Relaxed crystal structures

Pt2Te (P63/mmc), relaxed in r2SCAN+rVV10:
{"group": "P6_3/mmc", "cell": {"a": 3.895, "c": 8.828}, "sites": [["Pt", "4f", "1/3", "2/3", 0.084], ["Te", "2b", 0, 0, 0.25]]}

PtRhTe3 (R-3m), relaxed in r2SCAN+rVV10:
{"group": "R-3m", "cell": {"a": 3.945, "c": 52.447}, "sites": [["Pt", "6c", 0, 0, 0.1526], ["Rh", "6c", 0, 0, 0.0511], ["Te", "6c", 0, 0, 0.2566], ["Te", "6c", 0, 0, 0.3583], ["Te", "6c", 0, 0, 0.462]]}
